Relaxed crystal structures

Bi14Te13S8 (R-3), relaxed in r2SCAN+rVV10:
{"group": "R-3", "cell": {"a": 11.206, "c": 30.682}, "sites": [["Bi", "6c", 0, 0, 0.3923], ["Bi", "18f", 0.0432, 0.2295, 0.2772], ["Bi", "18f", 0.052, 0.2475, 0.0613], ["Te", "3a", 0, 0, 0], ["Te", "18f", 0.0518, 0.2408, 0.8833], ["Te", "18f", 0.0618, 0.2426, 0.4509], ["S", "6c", 0, 0, 0.2323], ["S", "18f", 0.0419, 0.237, 0.666]]}

As2Te2S (R-3m), relaxed in r2SCAN+rVV10:
{"group": "R-3m", "cell": {"a": 3.903, "c": 29.137}, "sites": [["As", "6c", 0, 0, 0.3868], ["Te", "6c", 0, 0, 0.224], ["S", "3a", 0, 0, 0]]}

As2Te2S (P21/c), relaxed in r2SCAN+rVV10:
{"group": "P2_1/n", "cell": {"a": 12.556, "b": 10.199, "c": 4.415, "beta": 88.61}, "sites": [["As", "4e", 0.2789, 0.1969, 0.8526], ["As", "4e", 0.4969, 0.3221, 0.3897], ["S", "4e", 0.4091, 0.1354, 0.5126], ["Te", "4e", 0.3513, 0.4238, 0.0282], ["Te", "4e", 0.1305, 0.3121, 0.5251]]}
